Relaxed point defects in Ca5Ta4O15 (P-3c1)

Each is one defect in a periodic cell, named by the atoms that it adds and removes. Nearby atoms may have rearranged, and its site needn't be the most stable one. Unless it was free, the lattice is the bulk crystal's, which may come from another functional.

One interstitial Cu atom (Ca30CuO90Ta24, charge +1), relaxed in r2SCAN:
145
Lattice="8.2255 4.749 0 0 9.4979 0 0 0 23.2383" pbc="T T T"
O 3.799 6.894 0.147
O 1.028 2.152 0.202
O 6.533 11.646 0.155
O 2.583 9.307 0.342
O 5.327 4.544 0.366
O 8.08 9.314 0.351
Ta 2.74 1.617 1.206
Ta 0.012 6.381 1.187
Ta 5.474 6.351 1.199
O 4.42 10.447 1.915
O 3.024 3.408 2.032
O 1.644 5.712 1.993
O 7.113 5.678 2.015
O 0.284 8.17 2.02
O 5.827 8.171 1.974
Ca 5.366 3.124 2.65
O 4.283 5.953 2.632
Ca 8.182 7.795 2.625
O 7.04 10.717 2.644
O 1.595 1.161 2.681
Ca 2.616 7.858 2.705
Ta 5.539 9.537 3.461
Ta 8.163 4.741 3.629
Ta 2.706 4.804 3.622
O 4.256 8.312 4.239
O 1.41 3.646 4.318
O 6.893 13.084 4.356
O 6.958 8.974 4.543
O 4.871 11.062 4.479
O 4.209 4.221 4.56
O 2.177 6.331 4.588
O 7.722 6.32 4.577
O 1.435 8.899 4.575
Ca 2.345 1.647 5.089
Ca 8.06 11.085 5.228
Ca 5.312 6.34 5.262
Cu 4.509 9.51 5.808
Ca 5.295 3.153 6.359
Ca 8.063 7.92 6.389
Ca 2.376 7.834 6.509
O 2.186 3.159 7.023
O 1.453 10.075 7.029
O 7.707 12.671 7.039
O 4.213 5.276 7.052
O 4.888 7.926 7.127
O 6.965 10.017 7.066
O 1.418 5.849 7.295
O 6.911 5.913 7.255
O 4.264 10.677 7.386
Ta 2.711 4.687 7.99
Ta 8.177 4.748 7.975
Ta 5.549 9.448 8.151
Ca 2.625 1.633 8.914
O 1.597 8.324 8.929
O 4.293 3.535 8.971
Ca 5.379 6.362 8.962
O 7.047 8.27 8.965
Ca 8.184 11.198 8.982
O 0.301 1.326 9.585
O 1.65 3.789 9.619
O 3.04 6.082 9.581
O 5.846 10.819 9.638
O 7.118 13.323 9.599
O 4.429 8.54 9.697
Ta 0.021 3.11 10.423
Ta 2.747 7.87 10.404
Ta 5.483 12.637 10.41
O 5.322 4.946 11.245
O 2.579 9.683 11.263
O 8.08 9.676 11.259
O 1.035 7.339 11.406
O 3.801 2.592 11.454
O 6.538 7.34 11.451
Ca 2.817 4.778 11.647
Ca 0.073 9.522 11.651
Ca 5.568 9.524 11.703
O 0.955 2.335 11.993
O 3.684 7.082 11.999
O 6.452 11.865 11.998
Ta 5.447 6.316 12.767
Ta 2.716 11.058 12.769
Ta 8.197 11.065 12.763
O 1.607 5.689 13.609
O 7.081 5.677 13.617
O 4.347 10.437 13.63
O 4.307 5.04 13.743
O 7.048 9.802 13.745
O 1.566 9.798 13.753
O 2.469 3.079 13.917
O 5.219 7.834 13.917
O 7.982 12.575 13.924
Ca 0.067 3.104 14.269
Ca 2.808 7.853 14.273
Ca 5.564 12.607 14.267
Ta 2.809 4.693 15.212
Ta 0.069 9.446 15.219
Ta 5.55 9.447 15.223
O 0.581 1.589 15.999
O 1.133 4.429 16.044
O 6.619 4.424 16.049
O 3.326 6.332 15.997
O 6.07 11.084 16.004
O 3.908 3.492 16.143
O 6.653 8.24 16.143
O 3.879 9.171 16.053
O 1.17 8.248 16.154
Ca 0.051 6.319 17.005
Ca 5.53 6.318 17.001
Ca 2.791 11.066 16.996
Ca 0.052 3.167 17.841
Ca 2.789 7.922 17.847
Ca 5.531 12.671 17.842
O 1.172 1.237 18.69
O 3.907 5.997 18.7
O 6.651 10.748 18.704
O 3.322 3.158 18.847
O 1.131 5.06 18.799
O 6.618 5.069 18.793
O 0.577 7.901 18.845
O 6.067 7.905 18.841
O 3.878 9.817 18.79
Ta 0.066 0.045 19.626
Ta 2.807 4.797 19.633
Ta 5.548 9.541 19.624
Ca 2.805 1.637 20.572
Ca 0.063 6.385 20.578
Ca 5.562 6.381 20.578
O 2.465 6.421 20.916
O 7.98 6.424 20.91
O 5.214 11.16 20.926
O 4.301 4.455 21.105
O 1.559 9.193 21.096
O 7.04 9.19 21.107
O 1.603 3.807 21.239
O 4.343 8.554 21.214
O 7.076 13.318 21.228
Ta 5.441 3.176 22.079
Ta 2.711 7.93 22.076
Ta 8.193 7.924 22.084
O 3.681 2.414 22.851
O 6.45 7.125 22.851
O 0.955 7.158 22.855
Ca 5.557 9.462 23.146
Ca 2.806 4.711 23.205
Ca 0.063 9.467 23.196

One interstitial Cu atom (Ca30CuO90Ta24, charge +3), relaxed in r2SCAN:
145
Lattice="8.2255 4.749 0 0 9.4979 0 0 0 23.2383" pbc="T T T"
O 1.028 2.191 0.249
O 3.784 6.917 0.202
O 6.524 11.702 0.212
O 2.642 9.347 0.346
O 5.294 4.575 0.375
O 8.072 9.356 0.375
Ta 2.75 1.647 1.207
Ta 5.462 6.35 1.186
Ta 0.037 6.426 1.178
O 3.018 3.457 2.018
O 7.098 5.674 2.023
O 1.644 5.759 2.025
O 0.316 8.208 2.029
O 5.831 8.212 2.011
O 4.453 10.541 1.974
Ca 5.396 3.241 2.531
Ca 0.014 3.017 2.571
O 1.616 1.175 2.693
O 4.335 6.005 2.709
O 7.029 10.834 2.698
Ca 2.642 7.887 2.752
Ta 5.655 9.579 3.362
Ta 8.162 4.738 3.638
Ta 2.716 4.815 3.624
O 1.383 3.702 4.31
O 4.365 8.384 4.356
O 6.864 13.101 4.357
O 4.196 4.136 4.545
O 6.995 9.04 4.535
O 2.261 6.349 4.622
O 7.754 6.339 4.571
O 1.439 8.891 4.584
O 4.691 10.884 4.65
Ca 2.286 1.694 5.046
Ca 5.298 6.292 5.213
Ca 8.106 11.079 5.23
Cu 4.52 9.498 5.805
Ca 5.294 3.207 6.399
Ca 8.111 7.923 6.366
Ca 2.285 7.803 6.563
O 2.26 3.151 6.986
O 4.689 8.112 6.96
O 1.44 10.103 7.019
O 7.745 12.66 7.035
O 4.199 5.36 7.065
O 6.991 9.952 7.061
O 6.866 5.903 7.248
O 1.383 5.799 7.301
O 4.362 10.614 7.254
Ta 2.716 4.685 7.985
Ta 8.16 4.764 7.964
Ta 5.656 9.419 8.242
Ca 2.641 1.61 8.85
O 4.327 3.488 8.899
O 7.026 8.166 8.912
O 1.611 8.326 8.912
Ca 0.009 6.485 9.032
Ca 5.395 6.264 9.076
O 0.317 1.295 9.576
O 1.645 3.744 9.583
O 3.022 6.047 9.588
O 4.446 8.468 9.631
O 5.838 10.79 9.591
O 7.094 13.329 9.579
Ta 0.041 3.074 10.428
Ta 5.462 3.153 10.42
Ta 2.748 7.855 10.398
O 5.289 4.93 11.223
O 8.066 9.646 11.225
O 2.629 9.656 11.255
O 3.786 2.584 11.408
O 1.027 7.311 11.356
O 6.525 7.299 11.399
Ca 2.804 4.771 11.668
Ca 0.09 9.501 11.661
Ca 5.56 9.486 11.732
O 6.444 11.824 11.936
O 0.953 2.316 11.97
O 3.689 7.071 11.981
Ta 8.199 11.052 12.749
Ta 5.451 6.317 12.772
Ta 2.733 11.051 12.768
O 1.603 5.697 13.595
O 7.087 5.688 13.606
O 4.36 10.458 13.624
O 4.316 5.039 13.729
O 1.576 9.799 13.729
O 7.052 9.802 13.726
O 2.473 3.093 13.875
O 5.228 7.855 13.876
O 7.97 12.593 13.856
Ca 0.075 3.102 14.281
Ca 2.812 7.848 14.273
Ca 5.566 12.604 14.276
Ta 2.819 4.689 15.209
Ta 0.075 9.442 15.207
Ta 5.56 9.449 15.224
O 0.599 1.572 15.995
O 1.145 4.423 16.035
O 6.629 4.419 16.036
O 3.345 6.323 15.988
O 3.887 9.173 16.043
O 6.092 11.078 16
O 3.914 3.478 16.124
O 1.171 8.223 16.115
O 6.659 8.23 16.124
Ca 0.064 6.319 17.005
Ca 5.546 6.318 17.001
Ca 2.8 11.072 17.01
Ca 0.065 3.176 17.83
Ca 2.799 7.925 17.825
Ca 5.546 12.68 17.83
O 1.174 1.273 18.725
O 3.916 6.02 18.713
O 6.658 10.771 18.717
O 3.344 3.174 18.848
O 1.145 5.075 18.801
O 6.632 5.081 18.8
O 0.6 7.925 18.843
O 6.091 7.92 18.835
O 3.887 9.825 18.796
Ta 0.076 0.055 19.634
Ta 2.819 4.809 19.629
Ta 5.56 9.548 19.616
Ca 2.812 1.65 20.566
Ca 0.074 6.394 20.557
Ca 5.566 6.393 20.559
O 2.474 6.405 20.964
O 7.972 6.404 20.983
O 5.229 11.135 20.974
O 4.318 4.458 21.107
O 1.576 9.198 21.114
O 7.052 9.193 21.114
O 1.604 3.801 21.243
O 4.361 8.534 21.214
O 7.088 13.306 21.234
Ta 5.45 3.184 22.07
Ta 2.732 7.944 22.074
Ta 8.2 7.943 22.091
O 3.688 2.436 22.863
O 0.956 7.187 22.875
O 6.445 7.177 22.906
Ca 5.556 9.513 23.099
Ca 2.797 4.731 23.177
Ca 0.088 9.497 23.181

One interstitial Cu atom (Ca30CuO90Ta24, charge -1), loosely relaxed in r2SCAN:
145
Lattice="8.2255 4.749 0 0 9.4979 0 0 0 23.2383" pbc="T T T"
O 4.252 7.307 0.039
Ca 2.68 4.801 0.098
O 7.129 7.155 0.246
O 1.521 7.289 0.26
O 4.409 11.948 0.29
Cu 6.708 13.153 0.788
Ta 0.036 6.313 1.214
Ta 5.514 6.35 1.166
Ta 2.835 11.075 1.215
O 1.143 0.885 2.054
O 6.685 4.954 2.147
O 3.912 5.629 2.124
O 6.606 10.355 2.079
O 1.285 5.106 2.184
O 3.988 9.82 2.169
O 3.011 3.044 2.448
O 5.832 7.729 2.434
O 0.35 7.652 2.615
Ca 0.004 3.137 2.663
Ca 2.728 7.861 2.691
Ca 5.339 3.123 3.008
Ta 0.02 9.444 3.627
Ta 5.491 9.428 3.623
Ta 2.683 4.742 3.657
O 7.694 6.353 4.363
O 2.223 6.373 4.481
O 4.328 8.218 4.503
O 1.674 9.194 4.489
O 7.144 9.155 4.475
O 4.973 11.024 4.527
O 1.531 3.545 4.551
O 4.309 4.37 4.586
O 7.02 13.113 4.62
Ca 5.502 6.292 5.312
Ca 8.212 11.127 5.304
Ca 2.747 1.632 5.363
Ca 2.761 7.927 6.231
Ca 8.193 7.94 6.227
Ca 5.492 3.182 6.385
O 2.238 3.148 7.137
O 1.61 5.999 7.131
O 7.102 5.984 7.093
O 5.022 7.897 7.101
O 1.661 9.885 7.131
O 7.121 9.914 7.113
O 7.767 12.632 7.14
O 4.394 5.15 7.167
O 4.332 10.751 7.165
Ta 0.017 0.009 7.97
Ta 2.738 4.756 7.986
Ta 5.494 9.5 7.974
Ca 2.739 1.587 8.876
Ca 0.014 6.341 8.858
Ca 5.506 6.353 8.851
O 6.697 4.202 9.326
O 6.695 8.453 9.338
O 0.261 1.524 9.413
O 3.934 3.665 9.356
O 1.248 4.206 9.381
O 3.017 6.26 9.45
O 1.201 8.462 9.373
O 4.002 8.924 9.365
O 5.782 11.019 9.433
Ta 5.474 3.177 10.416
Ta 2.733 7.924 10.425
Ta 8.213 7.922 10.421
O 0.219 4.777 11.649
O 5.742 4.784 11.63
O 2.991 9.536 11.632
O 1.179 2.177 11.705
O 3.959 2.678 11.696
O 3.904 6.932 11.742
O 1.21 7.407 11.682
O 6.686 7.408 11.661
O 6.647 11.68 11.734
Ca 0.005 0.029 11.798
Ca 2.721 4.782 11.771
Ca 5.484 9.524 11.77
Ta 2.731 1.611 12.842
Ta 5.469 6.349 12.839
Ta 8.206 11.105 12.845
O 2.314 3.241 13.842
O 4.254 5.17 13.828
O 1.611 5.865 13.819
O 7.097 5.871 13.818
O 5.089 7.992 13.845
O 1.513 9.923 13.831
O 4.347 10.613 13.829
O 7.812 12.749 13.842
O 6.996 9.939 13.862
Ca 5.47 3.172 14.308
Ca 2.736 7.923 14.301
Ca 8.209 7.932 14.327
Ta 2.729 4.764 15.262
Ta 8.209 4.761 15.264
Ta 5.469 9.502 15.272
O 0.526 1.625 16.081
O 3.853 3.487 16.069
O 1.07 4.435 16.093
O 6.55 4.43 16.094
O 3.277 6.364 16.097
O 1.104 8.237 16.085
O 6.594 8.249 16.113
O 3.802 9.155 16.079
O 5.977 11.114 16.116
Ca 2.726 1.582 16.956
Ca 5.466 6.357 17.025
Ca 8.162 11.1 17.001
Ca 0.016 3.18 17.87
Ca 5.452 3.174 17.863
Ca 2.682 7.913 17.851
O 1.083 1.234 18.724
O 3.193 3.184 18.661
O 6.523 5.135 18.734
O 1.039 5.2 18.701
O 0.458 7.902 18.713
O 3.795 9.842 18.702
O 3.83 6.032 18.796
O 6.052 7.894 18.765
O 6.549 10.77 18.832
Ta 8.171 4.744 19.583
Ta 2.651 4.762 19.56
Ta 5.41 9.458 19.604
Ca 2.65 1.586 20.441
Ca 5.455 6.302 20.536
Ca 8.168 11.094 20.565
O 1.385 3.598 20.738
O 6.893 13.106 20.837
O 4.262 8.324 20.875
O 3.997 4.106 21.013
O 1.395 8.929 21.001
O 4.929 10.957 21.044
O 2.337 6.19 21.134
O 7.847 6.229 21.078
O 6.828 9.017 21.157
Ta 5.37 3.142 21.892
Ta 2.753 7.889 22.041
Ta 8.224 7.985 22.02
O 5.501 4.934 22.923
Ca 0.45 0.313 23.002
O 2.884 9.651 23.005
O 6.972 11.65 22.97
O 1.606 2.455 23.114
O 0.317 4.832 23.08
Ca 5.394 9.635 23.195

One interstitial Cu atom (Ca30CuO90Ta24, atomic moments summing to 0.8 μB), relaxed in r2SCAN:
145
Lattice="8.2255 4.749 0 0 9.4979 0 0 0 23.2383" pbc="T T T"
Ca 5.364 9.621 0.046
Ca 2.645 4.776 0.125
O 7.208 7.042 0.3
O 1.633 7.222 0.365
O 4.419 11.911 0.351
Cu 6.65 13.137 0.776
Ta 5.483 6.345 1.167
Ta 2.783 11.094 1.227
Ta 8.185 11.111 1.21
O 1.13 0.901 2.037
O 3.885 5.728 2.098
O 6.555 10.475 2.076
O 6.614 4.985 2.175
O 1.234 5.143 2.215
O 3.919 9.831 2.176
O 5.79 7.843 2.301
O 2.944 3.086 2.398
O 0.295 7.672 2.701
Ca 2.625 7.874 2.731
Ca 8.177 7.896 2.703
Ca 5.295 3.127 3.031
Ta 2.588 4.769 3.707
Ta 5.411 9.429 3.653
Ta 8.174 14.184 3.686
O 7.648 6.374 4.396
O 4.306 8.177 4.496
O 1.618 9.218 4.525
O 7.081 9.175 4.457
O 1.472 3.556 4.577
O 4.24 4.382 4.563
O 2.162 6.375 4.567
O 4.889 11.014 4.553
O 6.931 13.171 4.688
Ca 8.137 11.193 5.333
Ca 2.678 1.666 5.427
Ca 5.479 6.281 5.366
Ca 2.726 7.935 6.348
Ca 8.122 7.99 6.357
Ca 5.403 3.203 6.53
O 7.024 10.075 7.048
O 4.297 5.316 7.107
O 4.999 7.953 7.126
O 1.587 10.019 7.097
O 2.194 3.21 7.175
O 7.701 12.694 7.193
O 1.535 5.977 7.298
O 7.046 5.969 7.264
O 4.267 10.713 7.309
Ta 2.768 4.785 8.045
Ta 0.058 9.527 8.036
Ta 5.531 9.522 8.023
Ca 2.731 1.716 9.012
O 4.349 3.582 8.975
Ca 5.481 6.465 8.979
O 1.579 8.345 9.028
O 7.095 8.367 8.982
Ca 8.208 11.215 8.994
O 0.383 1.399 9.595
O 3.128 6.136 9.613
O 5.872 10.891 9.597
O 1.698 3.907 9.687
O 4.435 8.638 9.656
O 7.163 13.417 9.679
Ta 0.052 3.181 10.419
Ta 2.802 7.922 10.421
Ta 5.534 12.675 10.42
O 5.322 4.975 11.289
O 2.611 9.729 11.281
O 8.078 9.722 11.295
O 3.818 2.622 11.432
O 6.56 7.367 11.423
O 1.088 7.367 11.457
Ca 2.863 4.824 11.686
Ca 0.134 9.572 11.657
Ca 5.607 9.573 11.666
O 0.985 2.383 12.004
O 3.733 7.147 12.02
O 6.47 11.883 12.005
Ta 2.743 1.607 12.775
Ta 0.001 6.36 12.78
Ta 5.488 6.355 12.772
O 1.635 5.731 13.639
O 7.127 5.725 13.613
O 4.38 10.483 13.625
O 4.338 5.111 13.777
O 1.6 9.847 13.766
O 7.078 9.859 13.782
O 2.512 3.133 13.914
O 5.276 7.873 13.927
O 7.986 12.625 13.926
Ca 0.094 3.154 14.29
Ca 2.84 7.889 14.288
Ca 5.572 12.646 14.286
Ta 2.83 4.734 15.234
Ta 0.081 9.485 15.221
Ta 5.572 9.484 15.229
O 0.577 1.626 16.021
O 1.16 4.435 16.046
O 6.634 4.442 16.032
O 3.898 9.161 16.023
O 6.041 11.125 16.048
O 3.947 3.525 16.122
O 3.33 6.363 16.055
O 1.202 8.285 16.125
O 6.702 8.311 16.153
Ca 0.001 6.364 16.948
Ca 2.775 11.084 16.937
Ca 5.53 6.393 16.967
Ca 0.08 3.211 17.929
Ca 5.517 3.205 17.898
Ca 2.739 7.896 17.906
O 6.597 5.242 18.646
O 3.835 9.91 18.638
O 3.198 3.189 18.698
O 1.14 5.305 18.651
O 0.445 7.927 18.707
O 1.139 1.201 18.761
O 6.042 7.922 18.769
O 3.906 5.962 18.864
O 6.587 10.729 18.869
Ta 2.66 4.763 19.602
Ta 8.151 4.771 19.572
Ta 5.381 9.479 19.602
Ca 2.628 1.681 20.515
O 1.112 3.609 20.573
Ca 5.505 6.408 20.577
Ca 8.195 11.194 20.574
O 6.614 13.117 20.622
O 3.973 8.274 20.661
O 7.856 6.163 21.108
O 4.88 10.875 21.09
O 3.703 3.87 21.198
O 2.331 6.118 21.213
O 1.138 8.689 21.156
O 6.564 8.774 21.29
Ta 5.313 3.092 21.885
Ta 2.708 7.877 22.037
Ta 8.167 7.985 22.032
O 6.942 11.615 22.815
O 5.459 4.915 22.886
O 1.633 2.489 23.045
O 0.265 4.855 23.028
O 2.849 9.665 22.954
Ca 0.359 0.331 23.066
O 4.365 7.344 23.125

One interstitial Cu atom (Ca30CuO90Ta24, charge +2, atomic moments summing to 0.9 μB), loosely relaxed in r2SCAN:
145
Lattice="8.2255 4.749 0 0 9.4979 0 0 0 23.2383" pbc="T T T"
O 1.03 2.154 0.222
O 3.796 6.885 0.161
O 6.532 11.646 0.169
O 2.601 9.31 0.349
O 5.306 4.537 0.384
O 8.069 9.317 0.372
Ta 2.74 1.618 1.203
Ta 5.465 6.329 1.19
Ta 0.017 6.393 1.183
O 4.438 10.488 1.934
O 3.017 3.415 2.025
O 1.644 5.727 2.006
O 7.11 5.673 2.016
O 0.299 8.175 2.024
O 5.83 8.176 1.982
Ca 5.353 3.149 2.631
Ca 8.206 7.757 2.593
O 1.593 1.155 2.684
O 4.292 5.97 2.66
Ca 2.625 7.859 2.73
O 7.022 10.77 2.673
Ta 5.593 9.53 3.39
Ta 8.153 4.725 3.632
Ta 2.7 4.803 3.62
O 1.398 3.652 4.302
O 4.319 8.331 4.288
O 6.882 13.068 4.356
O 4.202 4.184 4.548
O 6.974 8.997 4.533
O 2.199 6.33 4.602
O 7.733 6.316 4.571
O 1.438 8.893 4.577
O 4.774 10.945 4.571
Ca 2.305 1.664 5.063
Ca 5.297 6.315 5.243
Ca 8.072 11.078 5.232
Cu 4.549 9.496 5.806
Ca 5.286 3.18 6.375
Ca 8.076 7.921 6.379
Ca 2.319 7.819 6.545
O 2.204 3.161 7.009
O 4.783 8.044 7.036
O 1.447 10.087 7.027
O 7.723 12.674 7.041
O 4.203 5.314 7.062
O 6.979 9.989 7.071
O 1.401 5.841 7.309
O 6.89 5.927 7.253
O 4.323 10.658 7.326
Ta 2.703 4.69 7.993
Ta 8.16 4.766 7.975
Ta 5.601 9.46 8.221
Ca 2.632 1.632 8.881
O 4.296 3.521 8.946
O 7.024 8.22 8.94
O 1.591 8.336 8.927
Ca 5.361 6.343 8.982
Ca 8.208 11.236 9.016
O 0.311 1.323 9.579
O 1.647 3.774 9.606
O 3.028 6.081 9.581
O 5.843 10.819 9.622
O 7.111 13.328 9.594
O 4.439 8.509 9.674
Ta 0.023 3.098 10.428
Ta 5.469 3.163 10.42
Ta 2.745 7.874 10.407
O 5.3 4.955 11.224
O 8.066 9.673 11.239
O 2.597 9.681 11.257
O 3.797 2.605 11.443
O 1.032 7.336 11.385
O 6.534 7.341 11.437
Ca 2.816 4.784 11.656
Ca 0.094 9.521 11.656
Ca 5.571 9.519 11.722
O 0.952 2.326 11.979
O 3.684 7.078 11.99
O 6.448 11.854 11.969
Ta 5.449 6.323 12.773
Ta 2.724 11.061 12.772
Ta 8.197 11.062 12.76
O 1.604 5.69 13.596
O 7.082 5.678 13.606
O 4.351 10.444 13.624
O 4.308 5.043 13.731
O 1.569 9.803 13.74
O 7.045 9.807 13.733
O 2.465 3.09 13.899
O 5.219 7.849 13.898
O 7.976 12.587 13.893
Ca 0.069 3.108 14.269
Ca 2.809 7.855 14.27
Ca 5.566 12.611 14.266
Ta 2.811 4.695 15.214
Ta 0.069 9.448 15.217
Ta 5.551 9.453 15.227
O 0.587 1.586 15.995
O 1.134 4.43 16.039
O 6.62 4.425 16.043
O 3.333 6.332 15.991
O 3.878 9.176 16.049
O 6.078 11.086 16.002
O 3.907 3.487 16.136
O 1.166 8.24 16.14
O 6.65 8.238 16.138
Ca 0.053 6.317 17.007
Ca 5.533 6.315 17.005
Ca 2.789 11.067 17.004
Ca 0.053 3.169 17.839
Ca 2.788 7.919 17.841
Ca 5.533 12.671 17.84
O 1.168 1.247 18.709
O 3.907 6.001 18.711
O 6.65 10.749 18.712
O 1.131 5.058 18.808
O 6.617 5.065 18.803
O 6.075 7.901 18.846
O 3.876 9.811 18.797
O 3.33 3.156 18.857
O 0.583 7.902 18.852
Ta 0.066 0.042 19.629
Ta 2.809 4.794 19.632
Ta 5.549 9.535 19.619
Ca 2.805 1.633 20.576
Ca 0.066 6.379 20.577
Ca 5.564 6.376 20.581
O 2.462 6.407 20.939
O 7.974 6.408 20.947
O 5.214 11.144 20.944
O 4.301 4.448 21.118
O 1.56 9.186 21.11
O 7.038 9.183 21.119
O 1.599 3.806 21.25
O 4.346 8.547 21.221
O 7.077 13.315 21.24
Ta 5.445 3.169 22.073
Ta 2.72 7.926 22.073
Ta 8.193 7.926 22.086
O 3.682 2.417 22.859
O 6.447 7.137 22.878
O 0.951 7.164 22.87
Ca 5.563 9.47 23.125
Ca 2.809 4.708 23.194
Ca 0.085 9.469 23.19
